Relaxed structures from a DFT study of these cases:
- Si on Ga's site with added H near the interface of amorphous HfO2 on amorphous InGaZnO4
- Si on Ga's site near the interface of amorphous HfO2 on amorphous InGaZnO4

They can include metastable forms and reference structures, such as a clean host or a free molecule. Learned potentials proposed many of the starting structures, and made any amorphous part.

A periodic cell (Ga19Hf40In20O160SiZn20, charge +1), relaxed in r2SCAN:
260
Lattice="11 0 0 0 11 0 0 0 26.3517" pbc="T T T"
O 7.88 1.044 0.056
O 6.053 8.406 0.114
In 1.724 9.321 0.234
O 4.383 5.713 0.442
O 5.176 0.1 0.464
Ga 0.887 4.343 0.721
O 3.436 8.27 0.67
In 9.539 2.174 0.882
O 10.396 5.612 0.896
Zn 5.227 2.036 1
O 0.207 7.976 1.122
O 7.638 9.782 1.534
Zn 6.98 7.52 1.611
O 7.189 5.447 1.688
In 4.833 9.575 1.812
In 1.887 1.052 1.903
In 9.701 9.568 1.86
O 0.743 10.308 1.851
Zn 7.269 0.616 2.037
O 0.758 2.852 1.991
O 1.847 5.367 2.005
O 3.66 2.162 2.21
Ga 9.004 5.527 2.231
In 3.638 6.606 2.21
O 8.788 7.467 2.324
O 6.625 2.446 2.353
Ga 0.65 6.777 2.473
O 9.254 0.881 2.643
O 9.231 3.682 2.641
O 5.351 7.761 2.799
O 3.197 10.45 2.841
Zn 2.951 3.781 2.917
Zn 6.18 4.235 2.873
O 1.982 7.835 3.136
O 5.845 10.881 3.357
O 4.51 4.887 3.483
Ga 1.605 9.624 3.575
Zn 4.222 0.938 3.721
O 10.461 5.945 3.655
Zn 8.137 2.475 3.826
In 0.104 3.859 3.792
O 10.332 9.31 3.935
O 1.222 0.635 4.099
In 9.12 7.618 4.527
In 10.192 0.401 4.584
O 1.991 3.994 4.612
O 7.648 6.015 4.565
In 5.771 7.201 4.771
Ga 6.855 10.398 4.784
O 6.786 3.285 5.048
O 3.645 6.799 4.964
O 7.287 8.672 4.989
O 8.177 0.695 5.215
O 10.19 2.663 5.206
O 3.722 1.737 5.406
O 2.04 9.439 5.445
In 3.645 4.793 5.577
Ga 7.252 4.83 5.911
Zn 5.439 2.179 6.017
In 2 0.643 6.093
Ga 2.966 8.005 6.116
O 5.949 0.131 6.231
O 5.618 5.606 6.356
O 9.912 7.537 6.495
O 10.957 10.771 6.507
O 4.742 8.467 6.672
Zn 0.376 8.83 6.773
Ga 10.607 3.089 6.947
Ga 7.726 0.983 7.059
O 8.308 4.923 7.432
Ga 4.862 10.166 7.355
O 0.056 4.792 7.47
O 1.826 7.474 7.45
O 0.975 1.955 7.613
O 3.26 4.503 7.625
Ga 9.742 6.121 7.608
O 6.446 2.241 7.695
Zn 5.515 6.981 7.741
O 3.127 10.707 7.715
O 9.164 2.2 7.778
Zn 1.729 5.642 8.099
O 8.464 10.614 8.051
In 10.386 0.429 8.444
O 7.135 7.316 8.736
In 7.737 3.455 8.927
O 0.582 9.566 8.87
O 5.77 10.438 8.883
Zn 1.991 2.345 9.153
In 7.495 9.249 9.24
Ga 4.173 4.548 9.293
O 4.442 6.53 9.287
Ga 2.373 10.034 9.275
Zn 5.45 1.341 9.355
O 10.209 6.7 9.364
O 3.921 2.648 9.58
O 6.035 4.524 9.97
O 2.399 5.39 10.15
Ga 10.841 8.368 10.078
O 3.663 9.04 10.216
O 2.067 0.499 10.28
O 7.028 1.962 10.335
O 10.018 0.981 10.412
In 6.287 6.613 10.565
Ga 3.126 7.138 10.582
O 9.189 9.071 10.61
O 8.86 3.999 10.662
Ga 9.562 5.708 10.805
O 1.31 2.782 10.939
O 1.39 7.932 11.048
O 6.222 8.923 11.052
O 4.872 0.388 11.154
Si 4.809 9.769 11.232
In 8.246 0.653 11.363
Zn 0.572 0.602 11.536
In 3.347 1.811 11.536
O 8.136 6.526 11.62
Zn 6.826 3.403 11.711
Ga 1.693 4.413 11.663
O 10.954 5.193 11.894
O 4.535 6.758 11.921
O 3.503 3.884 12.143
In 9.878 3.212 12.448
O 0.189 9.905 12.519
In 8.663 8.5 12.626
O 4.302 9.444 12.758
O 7.96 2.164 12.895
Ga 4.461 5.2 12.889
Ga 1.052 8.313 12.954
O 7.935 10.496 13.012
O 6.203 4.558 13.13
O 10.836 1.55 13.186
O 2.709 0.994 13.326
O 2.007 6.675 13.418
O 10.401 7.466 13.369
Zn 5.547 8.205 13.52
O 1.191 3.917 13.574
Zn 7.771 5.805 13.725
O 7.265 7.65 13.859
O 9.387 4.593 13.982
Zn 10.389 10.738 14.003
Hf 0.214 5.702 14.137
Zn 3.287 10.307 14.189
Hf 1.487 2.129 14.463
Hf 7.449 0.957 14.629
O 4.258 5.513 14.713
O 1.873 8.868 14.677
O 5.686 2.256 15.059
Hf 2.98 7.121 15.252
O 4.692 8.232 15.282
Hf 5.668 4.23 15.409
O 9.026 10.891 15.356
O 0.725 0.314 15.505
O 8.466 2.353 15.723
O 7.342 5.2 15.663
O 6.12 10.824 15.72
O 2.925 2.634 15.831
O 1.638 5.651 15.811
O 0.146 2.79 15.911
O 10.19 6.014 15.907
O 3.394 10.719 16.076
Hf 9.177 4.269 16.202
Hf 4.554 1.267 16.528
Hf 10.041 1.174 16.579
Hf 1.304 9.725 16.735
Hf 5.827 9.04 16.774
O 7.503 8.053 16.925
O 2.39 7.856 17.103
O 10.801 8.254 17.122
O 5.383 4.265 17.333
Hf 0.593 6.404 17.448
Hf 1.778 3.351 17.473
O 10.879 4.327 17.64
O 10.502 10.602 17.803
O 5.07 7.395 17.88
O 5.868 1.464 18.035
O 8.296 4.618 17.959
Hf 9.037 8.75 18.137
Hf 6.743 6.109 18.156
O 9.342 1.978 18.294
O 3.48 2.273 18.256
O 2.253 10.253 18.35
O 2.108 5.145 18.54
O 5.114 9.91 18.523
O 7.972 10.405 18.55
O 1.035 1.962 18.623
Hf 3.549 8.49 19.016
Hf 5.222 3.207 19.16
O 8.116 7.184 19.198
Hf 9.83 3.778 19.308
O 10.585 6.122 19.311
Hf 9.676 0.412 19.64
Hf 2.566 0.837 19.681
O 5.837 5.29 19.695
O 1.666 7.766 19.67
Hf 6.32 0.244 19.753
O 9.985 8.948 19.96
O 6.849 2.496 20.165
O 4.565 1.268 20.366
Hf 1.388 5.764 20.373
O 8.633 4.774 20.538
O 0.523 0.167 20.602
O 4.269 7.587 20.65
O 3.005 9.92 20.607
O 0.432 4.026 20.707
O 9.697 2.197 20.759
O 4.165 3.824 20.789
O 8.116 0.163 20.919
Hf 9.26 6.682 20.917
Hf 0.796 9.121 21.037
O 2.273 1.994 21.372
O 5.989 9.918 21.44
Hf 4.676 5.713 21.594
Hf 7.536 3.533 21.742
O 0.167 7.018 21.74
Hf 0.385 2.231 21.873
O 7.909 7.822 21.856
O 2.552 5.927 21.983
Hf 4.126 2.328 22.323
O 6.518 5.198 22.282
Hf 4.186 9.221 22.256
Hf 7.904 9.773 22.394
O 2.085 8.681 22.594
O 10.081 9.549 22.56
O 4.032 0.219 22.835
O 6.159 2.413 22.873
O 8.964 5.641 22.86
O 5.092 7.379 23.087
O 4.155 4.284 23.212
O 8.707 2.896 23.266
O 0.616 0.811 23.446
O 0.406 3.395 23.514
Hf 1.536 6.958 23.453
Hf 7.252 6.718 23.56
O 8.517 0.11 24.007
O 7.258 8.752 24.115
O 3.26 2.114 24.291
Hf 9.694 4.418 24.349
Hf 10.402 10.416 24.367
O 3.962 9.261 24.507
O 6.122 0.296 24.563
Hf 7.304 1.989 24.583
O 0.099 6.019 24.598
O 2.957 6.335 24.701
Hf 4.123 0.237 24.868
O 5.895 5.834 24.887
O 0.616 8.626 24.88
Hf 1.204 2.064 24.999
Hf 4.01 4.348 25.18
O 8.493 6.335 25.265
Hf 4.583 7.416 25.319
O 8.25 3.592 25.629
O 5.575 3.059 25.724
Hf 7.275 10.015 25.785
O 10.789 0.813 25.911
O 10.756 3.354 25.924
Hf 10.159 7.274 25.864
O 9.303 9.248 25.899
O 2.272 3.683 26.016
O 2.377 0.385 26.112
Zn 6.875 4.838 26.239

A periodic cell (Ga19Hf40In20O160SiZn20, charge +2, net moment 1 μB), relaxed in r2SCAN:
260
Lattice="11 0 0 0 11 0 0 0 26.3517" pbc="T T T"
O 7.826 1.002 0.124
O 6.037 8.376 0.131
In 1.701 9.307 0.254
O 4.363 5.708 0.422
O 5.179 0.06 0.464
Ga 0.809 4.354 0.735
O 3.428 8.273 0.68
In 9.473 2.19 0.948
O 10.287 5.568 0.868
Zn 5.164 2.022 0.96
O 0.191 7.943 1.145
Zn 6.942 7.434 1.595
O 7.555 9.813 1.595
O 7.143 5.387 1.726
In 4.867 9.546 1.838
In 1.848 1.046 1.933
In 9.687 9.569 1.892
O 0.76 10.273 1.885
O 0.727 2.853 2.006
O 1.815 5.398 1.965
Zn 7.216 0.614 2.076
O 3.631 2.16 2.187
O 6.622 2.402 2.213
In 3.653 6.599 2.205
Ga 8.967 5.503 2.271
O 8.744 7.466 2.265
Ga 0.671 6.805 2.519
O 9.206 0.838 2.688
O 9.204 3.653 2.695
O 5.373 7.742 2.805
O 3.263 10.47 2.821
Zn 2.925 3.798 2.85
Zn 6.219 4.131 2.984
O 2.026 7.829 3.168
O 4.499 4.894 3.43
O 5.929 10.924 3.485
O 10.441 5.951 3.624
Ga 1.743 9.624 3.625
Zn 4.265 0.97 3.692
In 0.098 3.864 3.825
O 10.282 9.276 3.938
Zn 8.29 2.376 3.997
O 1.249 0.559 4.121
O 2.004 4.036 4.548
O 7.702 5.964 4.563
In 9.132 7.598 4.566
In 10.217 0.311 4.677
O 6.73 3.262 4.816
In 5.872 7.15 4.777
O 3.789 6.902 5.02
O 7.301 8.664 5.018
Ga 6.895 10.416 4.978
O 10.239 2.584 5.199
O 8.217 0.681 5.359
O 3.791 1.702 5.39
In 3.669 4.854 5.489
O 2.28 9.453 5.462
Ga 7.267 4.675 5.868
In 2.099 0.602 6.12
Zn 5.442 2.156 6.093
O 5.675 5.511 6.325
Ga 3.191 8.06 6.271
O 6.064 0.048 6.549
O 10.03 7.49 6.458
O 0.091 10.644 6.514
Zn 0.508 8.726 6.776
Ga 10.655 3.047 6.967
O 4.921 8.392 7.027
O 8.46 4.599 7.235
Ga 7.741 0.958 7.357
O 3.142 4.538 7.446
O 10.989 4.792 7.38
O 6.576 2.46 7.533
O 1.943 7.49 7.476
O 1.082 1.902 7.629
Ga 9.543 6.118 7.581
Ga 4.953 10.122 7.65
O 9.326 2.036 7.789
Zn 5.864 6.765 7.836
O 3.214 10.708 7.763
Zn 1.588 5.649 7.947
O 8.558 10.385 8.014
O 7.791 6.912 8.216
In 10.49 0.315 8.412
O 0.764 9.528 8.92
In 7.964 3.399 8.973
In 8.089 8.715 9.05
Ga 3.996 4.49 9.081
Zn 2.113 2.1 9.224
O 4.788 6.155 9.33
O 10.455 6.649 9.285
Ga 2.512 9.993 9.327
O 5.49 10.526 9.405
O 3.975 2.71 9.493
O 7.479 1.399 9.604
Zn 5.571 1.594 9.725
O 3.804 8.736 9.887
O 2.402 5.356 9.975
Ga 0.145 8.234 10.086
O 6.504 4.225 10.251
O 6.449 8.314 10.348
O 10.325 0.824 10.386
O 9.445 3.842 10.435
O 2.466 0.398 10.46
Ga 3.245 7.003 10.463
O 9.496 8.929 10.59
Si 5.212 9.377 10.573
Ga 9.816 5.613 10.695
O 1.546 2.656 11.04
In 6.341 6.169 11.007
O 1.614 7.862 11.139
In 8.448 0.597 11.172
O 8.394 6.393 11.549
Zn 0.815 0.53 11.568
Ga 1.755 4.386 11.56
O 5.476 1.645 11.715
In 3.496 1.908 11.826
O 0.163 5.269 11.922
O 4.49 6.828 11.868
Zn 6.487 3.233 11.984
O 5.047 9.815 12.079
O 3.468 4.141 12.287
In 9.925 3.212 12.429
In 8.901 8.362 12.544
O 0.456 9.889 12.604
O 8.054 2.133 12.68
O 8.275 10.431 12.835
O 6.215 4.784 13.142
Ga 1.26 8.303 13.064
O 10.857 1.506 13.15
Ga 3.888 5.688 13.156
O 10.609 7.459 13.436
O 2.757 0.902 13.539
O 2.244 6.688 13.578
O 7.292 7.68 13.59
Zn 5.956 9.025 13.587
O 1.152 3.852 13.65
Zn 7.848 5.86 13.737
Zn 10.301 10.702 13.852
O 9.413 4.601 13.957
Hf 0.337 5.668 14.176
Hf 7.465 0.951 14.4
Hf 1.381 2.049 14.508
Zn 3.331 10.293 14.485
O 5.719 2.204 14.899
O 4.318 5.655 14.946
O 4.478 8.607 14.863
O 1.844 8.898 14.944
O 6.401 10.419 15.082
Hf 5.758 4.253 15.164
O 9.041 10.945 15.268
O 0.692 0.337 15.642
O 8.357 2.368 15.648
Hf 3.11 7.257 15.684
O 7.328 5.298 15.759
O 2.748 2.682 15.891
O 10.976 2.811 15.888
O 1.633 5.718 15.898
O 10.155 5.99 15.852
Hf 9.215 4.209 16.139
O 4.019 10.855 16.253
Hf 9.923 1.19 16.565
Hf 4.523 1.728 16.57
Hf 5.53 9.321 16.653
Hf 0.938 9.671 16.84
O 5.216 3.829 17.023
O 7.17 8.124 17.042
O 10.45 8.226 17.137
O 4.428 7.674 17.277
O 1.98 7.882 17.321
Hf 1.723 3.45 17.526
Hf 0.404 6.423 17.45
O 10.825 4.351 17.636
O 10.319 10.618 17.836
O 8.343 4.633 17.924
Hf 6.969 6.105 17.903
O 5.783 1.417 18.062
Hf 8.797 8.835 18.183
O 2.146 10.343 18.249
O 9.252 2.017 18.299
O 3.391 2.409 18.35
O 2.016 5.231 18.598
O 7.822 10.534 18.579
O 0.939 2.064 18.672
O 5.075 9.813 18.655
Hf 3.33 8.589 19.01
Hf 5.218 3.301 19.13
O 5.761 5.315 19.195
O 8.097 7.168 19.169
Hf 9.805 3.773 19.326
O 10.5 6.136 19.349
Hf 9.525 0.459 19.684
Hf 2.468 0.91 19.669
Hf 6.173 0.225 19.797
O 1.494 7.882 19.815
O 9.808 9.086 19.985
O 6.783 2.588 20.192
O 4.48 1.313 20.396
Hf 1.287 5.847 20.403
O 8.542 4.772 20.486
O 0.415 0.236 20.617
O 4.126 7.569 20.564
O 2.906 10.003 20.593
O 9.605 2.238 20.798
O 4.189 3.932 20.773
O 0.352 4.077 20.758
Hf 9.165 6.645 20.938
O 7.984 0.205 20.983
Hf 0.609 9.204 21.123
O 2.203 2.063 21.374
O 5.89 9.898 21.497
Hf 4.504 5.798 21.654
Hf 7.487 3.589 21.774
O 0.012 7.048 21.809
Hf 0.31 2.264 21.898
O 7.854 7.83 21.871
O 2.421 5.976 22.044
O 6.404 5.285 22.14
Hf 4.058 2.382 22.301
Hf 4.059 9.273 22.252
Hf 7.816 9.78 22.424
O 1.968 8.739 22.621
O 9.992 9.579 22.608
O 3.938 0.253 22.841
O 6.084 2.483 22.91
O 8.813 5.541 22.85
O 4.963 7.405 23.078
O 4.04 4.332 23.207
O 8.631 2.88 23.316
O 0.53 0.82 23.476
Hf 7.163 6.711 23.546
Hf 1.415 7.015 23.503
O 0.326 3.404 23.552
O 8.433 0.094 24.079
O 7.161 8.742 24.127
O 3.194 2.15 24.289
Hf 9.606 4.408 24.406
Hf 10.329 10.431 24.436
O 3.893 9.286 24.515
O 6.052 0.313 24.557
Hf 7.212 2.014 24.597
O 10.986 6.035 24.614
O 2.863 6.381 24.736
O 5.815 5.82 24.843
Hf 4.053 0.265 24.864
O 0.525 8.636 24.927
Hf 1.135 2.067 25.024
Hf 3.919 4.353 25.177
O 8.403 6.332 25.248
Hf 4.516 7.428 25.311
O 5.492 3.058 25.699
O 8.16 3.579 25.683
Hf 7.189 10.02 25.786
Hf 10.06 7.259 25.925
O 10.73 0.801 25.965
O 10.678 3.328 25.952
O 2.19 3.702 26.02
O 9.217 9.248 25.976
O 2.332 0.399 26.121
Zn 6.759 4.838 26.264

A periodic cell (Ga19Hf40In20O160SiZn20, charge +3), relaxed in r2SCAN:
260
Lattice="11 0 0 0 11 0 0 0 26.3517" pbc="T T T"
O 7.835 1.015 0.128
O 6.034 8.379 0.126
In 1.697 9.3 0.265
O 4.379 5.7 0.427
O 5.189 0.082 0.485
Ga 0.805 4.35 0.734
O 3.427 8.266 0.679
O 10.288 5.566 0.874
Zn 5.184 2.038 0.993
In 9.5 2.161 0.955
O 0.176 7.939 1.155
Zn 6.955 7.479 1.607
O 7.564 9.782 1.589
O 7.133 5.393 1.722
In 4.849 9.552 1.837
In 1.851 1.046 1.932
In 9.686 9.558 1.898
O 0.75 10.274 1.889
O 0.715 2.848 2.006
O 1.817 5.394 1.963
Zn 7.21 0.591 2.067
O 3.634 2.167 2.202
In 3.643 6.606 2.205
O 6.632 2.4 2.295
Ga 8.961 5.491 2.264
O 8.74 7.447 2.296
Ga 0.661 6.792 2.523
O 9.197 0.827 2.697
O 9.188 3.644 2.694
O 5.365 7.745 2.802
O 3.24 10.471 2.822
Zn 2.914 3.799 2.861
Zn 6.196 4.151 2.987
O 2.013 7.829 3.161
O 4.489 4.902 3.448
O 5.9 10.902 3.471
O 10.433 5.937 3.633
Ga 1.711 9.625 3.618
Zn 4.246 0.96 3.707
In 0.077 3.848 3.824
Zn 8.213 2.374 3.953
O 10.273 9.271 3.951
O 1.221 0.575 4.116
O 1.983 4.04 4.552
O 7.659 5.953 4.556
In 9.116 7.585 4.565
In 10.189 0.323 4.668
In 5.835 7.158 4.779
O 6.687 3.24 4.897
O 3.752 6.909 5.018
O 7.285 8.65 5.025
Ga 6.87 10.396 4.95
O 10.213 2.592 5.209
O 8.179 0.68 5.351
O 3.757 1.707 5.398
In 3.631 4.867 5.504
O 2.24 9.466 5.452
Ga 7.229 4.704 5.875
In 2.055 0.613 6.109
Zn 5.418 2.146 6.098
O 5.634 5.525 6.346
Ga 3.144 8.073 6.258
O 6.03 0.038 6.51
O 9.975 7.482 6.475
O 0.046 10.659 6.519
Zn 0.445 8.74 6.773
Ga 10.616 3.063 6.966
O 4.879 8.398 7.019
Ga 7.712 0.919 7.314
O 8.4 4.594 7.253
O 3.074 4.598 7.463
O 10.923 4.797 7.456
O 1.89 7.528 7.469
O 1.027 1.915 7.63
Ga 9.484 6.126 7.618
Ga 4.906 10.137 7.619
O 6.442 2.345 7.677
O 3.167 10.723 7.746
O 9.261 2.037 7.763
Zn 5.819 6.789 7.847
Zn 1.518 5.705 7.962
O 8.525 10.383 8.023
O 7.748 6.903 8.274
In 10.446 0.333 8.423
O 0.702 9.555 8.936
In 8.009 3.387 8.999
Ga 3.918 4.538 9.095
In 8.07 8.719 9.079
Zn 2.06 2.124 9.212
O 10.413 6.712 9.32
Ga 2.462 10.004 9.304
O 4.776 6.167 9.376
O 5.462 10.581 9.356
O 3.93 2.741 9.465
Zn 5.613 1.738 9.564
O 7.508 1.401 9.669
O 3.779 8.76 9.84
O 2.379 5.421 10.01
Ga 0.096 8.293 10.138
O 6.513 4.195 10.235
O 6.408 8.352 10.342
O 2.408 0.411 10.439
O 10.278 0.86 10.402
O 9.462 3.884 10.445
Ga 3.235 7.058 10.503
Si 5.18 9.436 10.51
Ga 9.811 5.656 10.732
O 9.438 8.986 10.652
O 1.532 2.687 11.024
In 6.348 6.142 10.971
O 1.604 7.932 11.15
In 8.427 0.562 11.243
O 5.464 1.663 11.534
Zn 0.778 0.536 11.576
Ga 1.75 4.402 11.583
O 8.373 6.427 11.577
In 3.48 1.894 11.764
O 0.165 5.294 11.94
O 4.527 6.909 11.924
Zn 6.474 3.226 11.993
O 4.972 9.837 12.03
O 3.504 4.152 12.221
In 9.916 3.204 12.42
In 8.859 8.417 12.627
O 0.387 9.891 12.604
O 8.038 2.163 12.683
O 8.125 10.442 12.912
O 6.199 4.825 13.086
Ga 3.891 5.67 13.139
Ga 1.242 8.321 13.068
O 10.866 1.516 13.152
Zn 5.635 8.534 13.265
O 10.59 7.472 13.442
O 2.765 0.904 13.489
O 2.253 6.688 13.528
O 1.217 3.872 13.645
Zn 7.858 5.837 13.709
O 7.253 7.668 13.65
O 9.438 4.602 13.949
Zn 10.383 10.723 13.96
Hf 0.36 5.686 14.163
Hf 7.475 0.972 14.436
Hf 1.427 2.071 14.514
Zn 3.317 10.313 14.485
O 5.723 2.295 14.68
O 4.338 5.703 14.924
O 4.552 8.692 14.854
O 1.866 8.884 14.9
Hf 5.745 4.269 15.146
O 9.011 10.897 15.291
O 0.682 0.31 15.601
O 8.379 2.364 15.629
Hf 3.136 7.29 15.673
O 6.231 10.98 15.653
O 7.343 5.276 15.755
O 10.189 5.99 15.848
O 2.813 2.58 15.896
O 10.984 2.782 15.855
O 1.676 5.767 15.866
Hf 9.276 4.198 16.123
O 3.765 10.78 16.334
Hf 4.721 1.549 16.432
Hf 9.924 1.175 16.563
Hf 5.556 9.341 16.729
O 5.191 3.663 16.931
Hf 0.992 9.686 16.855
O 7.205 8.168 17.027
O 10.502 8.232 17.137
O 4.436 7.679 17.265
O 2.014 7.896 17.314
Hf 0.452 6.412 17.442
Hf 1.819 3.401 17.54
O 10.907 4.333 17.604
O 10.352 10.621 17.833
O 8.435 4.644 17.902
Hf 7.066 6.113 17.856
O 5.798 1.385 18.082
Hf 8.851 8.855 18.184
O 9.284 2.021 18.284
O 2.109 10.313 18.346
O 3.411 2.372 18.396
O 2.07 5.22 18.589
O 7.862 10.539 18.611
O 0.957 2.059 18.682
O 5.094 9.8 18.684
O 5.814 5.243 19.011
Hf 3.354 8.563 19.029
Hf 5.233 3.253 19.07
O 8.157 7.178 19.156
Hf 9.877 3.775 19.306
O 10.544 6.105 19.341
Hf 9.562 0.464 19.693
Hf 2.5 0.908 19.681
Hf 6.222 0.238 19.834
O 1.521 7.865 19.818
O 9.855 9.107 19.984
O 6.797 2.537 20.181
O 4.506 1.284 20.431
Hf 1.333 5.833 20.394
O 8.575 4.751 20.467
O 0.44 0.244 20.649
O 4.146 7.504 20.551
O 2.943 9.978 20.623
O 9.636 2.247 20.785
O 4.272 3.932 20.761
O 0.395 4.069 20.763
Hf 9.198 6.622 20.933
O 8.028 0.21 21.011
Hf 0.646 9.202 21.125
O 2.233 2.07 21.386
O 5.924 9.89 21.512
Hf 7.51 3.562 21.744
Hf 4.508 5.774 21.698
O 0.038 7.04 21.803
Hf 0.335 2.256 21.898
O 7.889 7.816 21.866
O 6.433 5.275 22.122
O 2.43 5.948 22.063
Hf 4.088 2.374 22.297
Hf 4.085 9.281 22.272
Hf 7.854 9.764 22.426
O 1.995 8.723 22.634
O 10.023 9.566 22.617
O 8.84 5.536 22.842
O 3.963 0.254 22.858
O 6.109 2.478 22.915
O 4.982 7.401 23.09
O 4.054 4.315 23.213
O 8.658 2.864 23.294
O 0.554 0.812 23.485
Hf 7.185 6.704 23.535
Hf 1.425 7.001 23.503
O 0.347 3.395 23.558
O 8.451 0.085 24.083
O 7.183 8.735 24.125
O 3.218 2.151 24.308
Hf 9.621 4.397 24.389
Hf 10.352 10.422 24.437
O 3.913 9.29 24.525
O 6.066 0.313 24.581
Hf 7.244 2.007 24.589
O -0.001 6.022 24.619
O 2.877 6.367 24.744
O 5.819 5.813 24.839
Hf 4.066 0.27 24.885
O 0.539 8.626 24.933
Hf 1.147 2.063 25.028
Hf 3.92 4.335 25.181
O 8.411 6.338 25.239
Hf 4.525 7.428 25.304
O 5.503 3.066 25.731
O 8.153 3.596 25.651
Hf 7.214 10.011 25.785
Hf 10.071 7.252 25.917
O 10.748 0.793 25.973
O 10.675 3.32 25.953
O 2.192 3.697 26.03
O 9.232 9.242 25.974
O 2.343 0.39 26.134
Zn 6.752 4.835 26.264
